Relaxed surfaces of NbFeBe4 (F-43m)

Miller indices refer to the conventional cell with roughly a = 6.2 Å. A slab's termination, or an adsorbate's site, needn't be the most stable one. Unless it was free, the lattice is the bulk crystal's, which may come from another functional.

A (111) slab (16 Be, 4 Fe and 4 Nb atoms, net moment 1.9 μB), relaxed in r2SCAN with the first 8 atoms held:
24
Lattice="4.3764 0 0 -2.1882 3.79 0 0 0 27.8035" pbc="T T F"
Fe 2.188 1.263 12.324
Be 0 0 12.784
Nb 0 2.527 13.227
Be 1.086 0.627 14.576
Be 3.29 0.627 14.576
Be 2.188 2.536 14.576
Fe 0 2.527 15.917
Be 2.188 1.263 16.377
Be -1.061 1.914 7.415
Be 1.061 1.914 7.415
Be 0 3.751 7.415
Fe 0 0 8.777
Be 0 2.527 9.173
Nb 2.188 1.263 9.549
Be 0 1.265 10.986
Be -1.093 3.158 10.986
Be 1.093 3.158 10.986
Nb 0 0 16.849
Be 2.188 0.021 18.21
Be 1.112 1.884 18.21
Be 3.264 1.884 18.21
Fe 0 0 19.421
Be 0 2.527 20.015
Nb 2.188 1.263 20.438

A (111) slab (16 Be, 4 Fe and 4 Nb atoms, net moment 1.1 μB), relaxed in r2SCAN with the first 8 atoms held:
24
Lattice="4.3764 0 0 -2.1882 3.79 0 0 0 27.8121" pbc="T T F"
Be 0 0 11.444
Nb 0 2.527 11.886
Be 1.086 0.627 13.236
Be 3.29 0.627 13.236
Be 2.188 2.536 13.236
Fe 0 2.527 14.576
Be 2.188 1.263 15.037
Nb 0 0 15.48
Fe 0 0 7.664
Be 0 2.527 7.767
Nb 2.188 1.263 8.199
Be 0 1.269 9.653
Be -1.089 3.156 9.653
Be 1.089 3.156 9.653
Fe 2.188 1.263 11.029
Be 2.188 0.009 16.839
Be 1.102 1.89 16.839
Be 3.274 1.89 16.839
Fe 0 0 18.073
Be 0 2.527 18.623
Nb 2.188 1.263 19.121
Be 0 1.239 20.331
Be -1.115 3.17 20.331
Be 1.115 3.17 20.331

A (110) slab (40 Be, 10 Fe and 10 Nb atoms), relaxed in r2SCAN:
60
Lattice="7.6176 0 0 -2.5143 7.151 0 0 0 25.7366" pbc="T T F"
Be 0.807 2.059 7.502
Be -0.676 5.909 7.542
Nb 2.635 3.559 8.329
Be 6.328 2.246 8.383
Be 0.06 4.027 8.418
Be 4.984 0.503 8.451
Be 1.249 5.817 8.506
Nb 4.997 7.121 8.482
Fe 2.417 0.849 8.693
Fe 5.173 4.529 8.734
Be 4.443 2.249 9.526
Be 0.671 2.26 9.547
Be 3.146 5.766 9.517
Be -0.629 5.823 9.625
Be 2.548 2.267 10.61
Nb -1.24 3.571 10.637
Be 3.803 4.016 10.606
Nb 3.811 0.001 10.654
Be 1.245 0.453 10.675
Fe 6.37 0.884 10.722
Fe 1.322 4.442 10.672
Be 5.08 5.831 10.698
Be 0.662 2.24 11.774
Be 4.473 2.237 11.76
Be -0.601 5.81 11.789
Be 3.207 5.823 11.771
Nb 2.575 3.575 12.845
Be 5.097 0.449 12.874
Fe 2.551 0.894 12.874
Be 6.361 2.231 12.862
Be 0.031 4.024 12.863
Fe 5.103 4.469 12.863
Be 1.295 5.807 12.876
Nb -2.491 7.15 12.893
Be 4.465 2.234 13.949
Be 0.656 2.247 13.967
Be -0.593 5.812 13.977
Be 3.214 5.815 13.964
Be 2.529 2.255 15.04
Fe 1.304 4.46 15.016
Be 1.251 0.441 15.132
Fe 6.387 0.866 15.065
Nb -1.255 3.576 15.084
Be 3.797 4.028 15.062
Be 5.1 5.841 15.128
Nb 1.311 7.146 15.1
Be 4.437 2.247 16.113
Be 0.594 2.19 16.221
Be -0.623 5.824 16.213
Be 3.222 5.835 16.192
Fe 2.621 0.953 17.003
Fe 4.968 4.423 17.047
Be 6.315 2.242 17.233
Be 5.126 0.451 17.32
Nb 2.447 3.546 17.256
Be -0.08 4.078 17.286
Be 1.262 5.822 17.355
Nb -2.432 7.135 17.409
Be 4.39 2.332 18.196
Be 3.358 5.635 18.236

A (311) slab (24 Be, 6 Fe and 6 Nb atoms, net moment 0.1 μB), relaxed in r2SCAN with the first 14 atoms held:
36
Lattice="4.3764 0 0 2.1882 7.2966 0 0 0 25.2796" pbc="T T F"
Nb 2.188 7.295 10.424
Be 2.188 3.32 11.123
Fe 4.376 6.625 11.825
Be 2.188 5.303 12.048
Be 1.086 1.657 12.061
Be 3.29 1.657 12.061
Nb 4.376 3.975 12.29
Be 0 0 12.989
Fe 2.188 3.304 13.691
Be 4.376 1.982 13.914
Be 3.29 5.633 13.928
Be 5.463 5.633 13.928
Nb 2.188 0.655 14.157
Be 4.376 3.977 14.856
Be 4.376 2.686 7.583
Be 4.376 4.716 8.246
Be 1.074 1.03 8.319
Be 3.303 1.03 8.319
Fe 2.188 5.96 8.331
Nb 2.188 3.327 8.476
Be 4.376 6.633 9.206
Fe 4.376 2.646 10.073
Be 2.188 1.358 10.155
Be 3.293 4.946 10.191
Be 5.46 4.946 10.191
Fe 4.376 0.034 15.566
Be 1.081 2.292 15.831
Be 3.296 2.292 15.831
Be 4.376 5.967 15.802
Nb 2.188 4.62 16.052
Be 2.188 0.66 16.791
Fe 4.376 3.88 17.241
Be 2.188 2.71 17.647
Be 3.263 6.283 17.625
Be 5.49 6.283 17.625
Nb 4.376 1.314 17.959

A (100) slab (64 Be, 16 Fe and 16 Nb atoms), relaxed in r2SCAN:
96
Lattice="8.7852 0 0 0 8.7527 0 0 0 27.1811" pbc="T T F"
Nb 4.382 0 7.433
Nb 8.774 4.376 7.433
Be 2.222 1.103 8.165
Be 6.55 1.102 8.152
Be 2.158 3.274 8.152
Be 6.615 3.274 8.165
Be 2.158 5.478 8.152
Be 6.615 5.479 8.165
Be 2.222 7.65 8.165
Be 6.55 7.651 8.152
Fe 4.39 2.044 9.036
Fe 8.782 2.332 9.036
Fe 8.782 6.42 9.036
Fe 4.39 6.709 9.036
Be 7.714 0 9.638
Be 3.321 4.376 9.638
Be 1.07 0 9.66
Be 3.269 0 9.7
Be 5.487 0 9.696
Be 1.094 4.376 9.696
Be 5.463 4.376 9.66
Be 7.662 4.376 9.7
Nb 2.188 2.195 10.451
Nb 6.58 2.182 10.451
Nb 2.188 6.558 10.451
Nb 6.58 6.571 10.451
Be 8.778 1.095 11.22
Be 4.385 3.282 11.22
Be 4.385 5.471 11.22
Be 8.778 7.658 11.22
Be 4.379 1.09 11.288
Be 8.771 3.287 11.288
Be 8.771 5.466 11.288
Be 4.379 7.663 11.288
Fe 2.182 0 12.057
Fe 6.558 0 12.064
Fe 2.166 4.376 12.064
Fe 6.575 4.376 12.057
Be 1.088 2.193 12.799
Be 3.267 2.176 12.804
Be 5.481 2.183 12.799
Be 7.659 2.2 12.804
Be 1.088 6.56 12.799
Be 3.267 6.576 12.804
Be 5.481 6.569 12.799
Be 7.659 6.553 12.804
Nb 4.374 0 13.606
Nb 8.759 0 13.566
Nb 4.366 4.376 13.566
Nb 8.766 4.376 13.606
Be 2.167 1.098 14.376
Be 6.575 1.101 14.378
Be 2.183 3.275 14.378
Be 6.56 3.279 14.376
Be 2.183 5.477 14.378
Be 6.56 5.474 14.376
Be 2.167 7.655 14.376
Be 6.575 7.652 14.378
Fe 4.36 2.191 15.115
Fe 8.753 2.185 15.115
Fe 4.36 6.561 15.115
Fe 8.753 6.568 15.115
Be 1.045 0 15.887
Be 5.44 0 15.943
Be 7.662 0 15.896
Be 1.047 4.376 15.943
Be 3.269 4.376 15.896
Be 5.438 4.376 15.887
Be 3.255 0 15.951
Be 7.647 4.376 15.951
Nb 2.145 2.186 16.739
Nb 6.537 2.19 16.739
Nb 2.145 6.567 16.739
Nb 6.537 6.562 16.739
Be 4.362 1.077 17.524
Be 8.742 1.094 17.495
Be 4.349 3.282 17.495
Be 8.754 3.3 17.524
Be 4.349 5.471 17.495
Be 8.754 5.453 17.524
Be 4.362 7.676 17.524
Be 8.742 7.658 17.495
Fe 2.005 0 18.135
Fe 6.677 0 18.149
Fe 2.284 4.376 18.149
Fe 6.397 4.376 18.135
Be 1.039 2.08 19.028
Be 3.224 2.161 19.013
Be 7.616 2.215 19.013
Be 5.432 2.296 19.028
Be 5.432 6.457 19.028
Be 7.616 6.538 19.013
Be 3.224 6.591 19.013
Be 1.039 6.672 19.028
Nb 8.461 0 19.774
Nb 4.068 4.376 19.774

A (211) slab (72 Be, 18 Fe and 18 Nb atoms, net moment 1.5 μB), relaxed in r2SCAN with the first 40 atoms held:
108
Lattice="4.3764 0 0 0 21.559 0 0 0 26.1501" pbc="T T F"
Be 1.086 1.348 11.18
Be 3.29 1.348 11.18
Be 1.086 12.128 11.18
Be 3.29 12.128 11.18
Nb 0 3.592 11.807
Be 2.188 4.941 11.798
Fe 0 6.282 11.807
Be 0 10.335 11.807
Nb 0 14.372 11.807
Be 2.188 15.721 11.798
Fe 0 17.061 11.807
Be 0 21.115 11.807
Be 1.102 8.534 12.443
Be 3.274 8.534 12.443
Be 1.102 19.314 12.443
Be 3.274 19.314 12.443
Nb 2.188 -0.001 13.071
Be 0 1.348 13.061
Fe 2.188 2.689 13.071
Be 2.188 6.742 13.071
Nb 2.188 10.778 13.071
Be 0 12.128 13.061
Fe 2.188 13.468 13.071
Be 2.188 17.522 13.071
Be 1.086 4.941 13.707
Be 3.29 4.941 13.707
Be 1.086 15.721 13.707
Be 3.29 15.721 13.707
Be 0 3.149 14.334
Nb 0 7.185 14.334
Be 2.188 8.534 14.325
Fe 0 9.875 14.334
Be 0 13.929 14.334
Nb 0 17.965 14.334
Be 2.188 19.314 14.325
Fe 0 20.655 14.334
Be 1.102 1.348 14.97
Be 3.274 1.348 14.97
Be 1.102 12.128 14.97
Be 3.274 12.128 14.97
Be 1.099 1.424 7.456
Be 3.277 1.424 7.456
Nb 2.188 3.627 8.012
Be 0 5.002 8.043
Nb 2.188 14.266 8.058
Be 0 15.613 8.062
Be 2.188 21.124 8.056
Fe 2.188 6.23 8.22
Be 2.188 10.362 8.16
Fe 2.188 16.834 8.217
Be 1.112 8.628 8.636
Be 3.264 8.628 8.636
Be 1.114 19.331 8.635
Be 3.262 19.331 8.635
Nb 0 10.881 9.124
Be 0 6.796 9.208
Be 0 17.485 9.173
Nb 0 21.529 9.162
Be 2.188 1.38 9.292
Fe 0 2.775 9.296
Be 2.188 12.152 9.297
Fe 0 13.562 9.451
Be 1.088 4.94 9.931
Be 3.289 4.94 9.931
Be 1.099 15.672 9.925
Be 3.277 15.672 9.925
Be 2.188 3.154 10.54
Nb 2.188 7.221 10.495
Be 0 8.626 10.48
Nb 2.188 17.946 10.488
Be 0 19.301 10.503
Fe 2.188 9.898 10.63
Be 2.188 13.912 10.557
Fe 2.188 20.63 10.619
Nb 2.188 3.575 15.619
Be 0 4.957 15.622
Fe 2.188 6.317 15.609
Be 2.188 10.313 15.568
Nb 2.188 14.368 15.639
Be 0 15.733 15.617
Fe 2.188 17.084 15.583
Be 2.188 21.119 15.606
Be 1.094 19.299 16.234
Be 3.282 19.299 16.234
Be 1.108 8.492 16.263
Be 3.269 8.492 16.263
Fe 0 2.743 16.678
Be 2.188 12.129 16.835
Fe 0 13.441 16.838
Be 2.188 1.333 16.883
Be 0 6.715 16.95
Nb 0 10.771 16.899
Be 0 17.52 16.931
Nb 0 0.08 17
Be 1.098 4.891 17.504
Be 3.278 4.891 17.504
Be 1.121 15.743 17.467
Be 3.255 15.743 17.467
Fe 2.188 9.823 17.919
Fe 2.188 20.512 17.883
Be 2.188 3.078 18.006
Be 0 8.609 18.143
Be 2.188 13.914 18.122
Be 0 19.409 18.126
Nb 2.188 7.223 18.214
Nb 2.188 18.022 18.204
Be 1.125 12.141 18.648
Be 3.251 12.141 18.648
